Relaxed structures: Pm-3m YMg(100) on Fm-3m CaO(100)

4 cells of YMg(100) on 5 of CaO(100), with [001] along [01-3]; the film is strained by −0.4% and −0.4% in the plane and +0.5% along its normal. The learned potential PET-MAD placed the film on the substrate, for up to three pairs of terminations. DFT then relaxed up to 6 Å on each side of the interface, with the rest of the substrate held and the rest of the film rigid, and the same atoms of each slab alone.

The interface (40 Ca, 16 Mg, 40 O and 16 Y atoms), relaxed in r2SCAN+rVV10:
112
Lattice="3.3892 6.7783 0 -6.7783 3.3892 0 0 0 46.08" pbc="T T F"
Ca -1.694 1.692 6.621
Ca -5.083 5.081 6.621
Ca -1.694 5.081 6.621
Ca 1.696 5.081 6.621
Ca -1.694 8.47 6.621
O -3.39 3.386 6.652
O -0.001 3.386 6.652
O -3.39 6.775 6.652
O -0.001 6.775 6.652
O 3.389 6.775 6.652
O -1.695 1.694 8.997
Ca -6.778 3.388 8.987
Ca -3.389 3.388 8.987
Ca 0.001 3.388 8.987
O -5.085 5.084 8.997
O -1.695 5.084 8.997
O 1.694 5.084 8.997
Ca -3.389 6.777 8.987
Ca 0.001 6.777 8.987
O -1.695 8.473 8.997
O 0 0 11.379
Ca -1.695 1.695 11.379
O -3.389 3.389 11.379
O 0 3.389 11.379
Ca -5.084 5.084 11.379
Ca -1.695 5.084 11.379
Ca 1.695 5.084 11.379
O -3.389 6.778 11.379
O 0 6.778 11.379
Ca -1.695 8.473 11.379
Ca 0 0 13.775
O -1.695 1.695 13.775
Ca -3.389 3.389 13.775
Ca 0 3.389 13.775
O -5.084 5.084 13.775
O -1.695 5.084 13.775
O 1.695 5.084 13.775
Ca -3.389 6.778 13.775
Ca 0 6.778 13.775
O -1.695 8.473 13.775
O 0 0 16.172
Ca -1.695 1.695 16.172
O -3.389 3.389 16.172
O 0 3.389 16.172
Ca -5.084 5.084 16.172
Ca -1.695 5.084 16.172
Ca 1.695 5.084 16.172
O -3.389 6.778 16.172
O 0 6.778 16.172
Ca -1.695 8.473 16.172
Ca 0 0 18.568
O -1.695 1.695 18.568
Ca -3.389 3.389 18.568
Ca 0 3.389 18.568
O -5.084 5.084 18.568
O -1.695 5.084 18.568
O 1.695 5.084 18.568
Ca -3.389 6.778 18.568
Ca 0 6.778 18.568
O -1.695 8.473 18.568
Ca -1.694 1.695 20.882
O -6.733 3.371 20.959
O -3.434 3.41 20.959
O 0.02 3.435 20.959
Ca -5.087 5.106 20.968
Ca -1.715 5.081 20.968
Ca 1.716 5.089 20.968
O -0.019 6.734 20.959
O -3.389 6.779 21.006
Ca -1.69 8.453 20.968
O -1.694 1.696 23.043
Ca 0.011 0.1 23.318
Ca -3.398 3.292 23.319
Ca -0.099 3.402 23.319
Ca 0.099 6.769 23.32
Ca -3.388 6.781 23.43
O -1.795 4.992 23.498
O -5.178 5.188 23.5
O 1.797 5.181 23.499
O -1.599 8.374 23.499
Y -1.99 4.627 25.923
Y -5.542 5.382 25.919
Y 1.992 5.548 25.922
Y -1.233 8.183 25.921
Mg -1.693 1.7 27.698
Mg -3.387 6.785 27.966
Mg -5.083 3.397 28.142
Mg -0.001 5.098 28.142
Y 0.82 2.582 29.865
Y -2.571 4.218 29.866
Y 2.573 5.967 29.866
Y -0.82 7.606 29.868
Mg -1.694 1.704 31.767
Mg -5.083 3.399 31.767
Mg 0.001 5.093 31.767
Mg -3.389 6.788 31.767
Y 0.848 2.552 33.678
Y -2.541 4.246 33.678
Y 2.542 5.941 33.678
Y -0.847 7.635 33.678
Mg -1.693 1.704 35.558
Mg -5.082 3.398 35.558
Mg 0.002 5.093 35.558
Mg -3.387 6.787 35.558
Y 0.848 2.55 37.476
Y -2.542 4.244 37.476
Y 2.542 5.939 37.476
Y -0.847 7.633 37.476
Mg -1.692 1.701 39.429
Mg -5.082 3.396 39.429
Mg 0.002 5.091 39.429
Mg -3.387 6.785 39.429

The strained slab of Pm-3m YMg(100) alone (16 Mg and 16 Y atoms), relaxed in r2SCAN+rVV10:
32
Lattice="3.3892 6.7783 0 -6.7783 3.3892 0 0 0 26.88" pbc="T T F"
Y 0.847 2.567 6.79
Y -2.54 4.261 6.789
Y 2.541 5.955 6.789
Y -0.846 7.649 6.789
Mg -1.694 1.721 8.63
Mg -5.082 3.415 8.628
Mg 0.002 5.11 8.629
Mg -3.388 6.804 8.625
Y 0.847 2.567 10.529
Y -2.544 4.265 10.529
Y 2.539 5.954 10.53
Y -0.852 7.652 10.53
Mg -1.695 1.72 12.429
Mg -5.084 3.414 12.429
Mg 0 5.109 12.429
Mg -3.389 6.803 12.429
Y 0.847 2.567 14.34
Y -2.542 4.261 14.34
Y 2.542 5.956 14.34
Y -0.848 7.65 14.34
Mg -1.693 1.719 16.22
Mg -5.083 3.413 16.22
Mg 0.001 5.108 16.22
Mg -3.388 6.803 16.22
Y 0.847 2.565 18.138
Y -2.542 4.259 18.138
Y 2.541 5.954 18.138
Y -0.848 7.648 18.138
Mg -1.693 1.716 20.091
Mg -5.082 3.411 20.091
Mg 0.001 5.106 20.091
Mg -3.388 6.8 20.091

The interface (40 Ca, 16 Mg, 40 O and 16 Y atoms), relaxed in r2SCAN+rVV10:
112
Lattice="3.3892 6.7783 0 -6.7783 3.3892 0 0 0 46.08" pbc="T T F"
Ca -1.694 1.692 6.818
O -3.39 3.386 6.849
O -0.001 3.386 6.849
Ca -5.083 5.081 6.818
Ca -1.694 5.081 6.818
Ca 1.696 5.081 6.818
O -3.39 6.775 6.849
O -0.001 6.775 6.849
O 3.389 6.775 6.849
Ca -1.694 8.47 6.818
O -1.695 1.694 9.194
Ca -6.778 3.388 9.184
Ca -3.389 3.388 9.184
Ca 0.001 3.388 9.184
O -5.085 5.084 9.194
O -1.695 5.084 9.194
O 1.694 5.084 9.194
Ca -3.389 6.777 9.184
Ca 0.001 6.777 9.184
O -1.695 8.473 9.194
O 0 0 11.575
Ca -1.695 1.695 11.575
O -3.389 3.389 11.575
O 0 3.389 11.575
Ca -5.084 5.084 11.575
Ca -1.695 5.084 11.575
Ca 1.695 5.084 11.575
O -3.389 6.778 11.575
O 0 6.778 11.575
Ca -1.695 8.473 11.575
Ca 0 0 13.972
O -1.695 1.695 13.972
Ca -3.389 3.389 13.972
Ca 0 3.389 13.972
O -5.084 5.084 13.972
O -1.695 5.084 13.972
O 1.695 5.084 13.972
Ca -3.389 6.778 13.972
Ca 0 6.778 13.972
O -1.695 8.473 13.972
O 0 0 16.368
Ca -1.695 1.695 16.368
O -3.389 3.389 16.368
O 0 3.389 16.368
Ca -5.084 5.084 16.368
Ca -1.695 5.084 16.368
Ca 1.695 5.084 16.368
O -3.389 6.778 16.368
O 0 6.778 16.368
Ca -1.695 8.473 16.368
Ca 0 0 18.765
O -1.695 1.695 18.765
Ca -3.389 3.389 18.765
Ca 0 3.389 18.765
O -5.084 5.084 18.765
O -1.695 5.084 18.765
O 1.695 5.084 18.765
Ca -3.389 6.778 18.765
Ca 0 6.778 18.765
O -1.695 8.473 18.765
Ca -5.083 5.083 21.112
Ca -1.685 1.688 21.156
O -3.362 3.379 21.161
O -0.025 3.397 21.161
Ca -1.703 5.088 21.156
Ca 1.691 5.074 21.156
O -3.379 6.803 21.161
O 0.001 6.777 21.151
Ca -1.688 8.481 21.156
O -3.397 10.14 21.161
O -5.082 5.082 23.33
Ca 0.002 6.775 23.485
O -1.646 1.627 23.575
Ca 0.003 3.302 23.553
Ca -6.689 3.388 23.553
Ca -3.389 3.474 23.553
O 1.633 5.034 23.575
O -1.739 5.146 23.575
Ca -3.472 6.774 23.553
O -1.626 8.517 23.574
Mg -1.612 1.453 25.698
Mg 1.463 4.997 25.7
Mg -1.777 5.319 25.703
Mg -1.45 8.551 25.701
Y -5.075 5.066 27.512
Y 0.011 6.766 28.033
Y -1.682 3.379 28.113
Y -3.378 8.45 28.113
Mg -0.753 0.867 29.88
Mg -4.263 2.609 29.88
Mg 0.896 4.138 29.882
Mg -2.612 5.876 29.883
Y -1.683 3.373 31.771
Y -5.072 5.067 31.771
Y 0.012 6.762 31.771
Y -3.377 8.456 31.771
Mg -0.836 0.831 33.682
Mg -4.225 2.525 33.682
Mg 0.859 4.22 33.682
Mg -2.53 5.914 33.682
Y -1.685 3.373 35.582
Y -5.074 5.068 35.582
Y 0.01 6.763 35.582
Y -3.38 8.457 35.582
Mg -0.834 0.832 37.486
Mg -4.223 2.527 37.486
Mg 0.861 4.221 37.486
Mg -2.529 5.916 37.486
Y -1.682 3.371 39.323
Y -5.071 5.066 39.323
Y 0.013 6.761 39.323
Y -3.377 8.455 39.323

The strained slab of Pm-3m YMg(100) alone (16 Mg and 16 Y atoms), relaxed in r2SCAN+rVV10:
32
Lattice="3.3892 6.7783 0 -6.7783 3.3892 0 0 0 26.88" pbc="T T F"
Mg -0.834 0.812 6.723
Mg -4.213 2.498 6.723
Mg 0.861 4.21 6.724
Mg -2.509 5.898 6.725
Y -1.674 3.353 8.73
Y -5.064 5.049 8.727
Y 0.021 6.746 8.735
Y -3.368 8.439 8.73
Mg -0.825 0.814 10.658
Mg -4.217 2.511 10.658
Mg 0.868 4.202 10.656
Mg -2.523 5.896 10.657
Y -1.675 3.356 12.539
Y -5.064 5.051 12.539
Y 0.02 6.745 12.539
Y -3.369 8.44 12.539
Mg -0.827 0.814 14.449
Mg -4.216 2.509 14.449
Mg 0.867 4.203 14.449
Mg -2.522 5.898 14.449
Y -1.677 3.357 16.349
Y -5.066 5.051 16.349
Y 0.018 6.746 16.349
Y -3.371 8.441 16.349
Mg -0.826 0.816 18.253
Mg -4.215 2.51 18.253
Mg 0.869 4.205 18.253
Mg -2.52 5.899 18.253
Y -1.674 3.355 20.091
Y -5.063 5.05 20.091
Y 0.021 6.744 20.091
Y -3.368 8.439 20.091
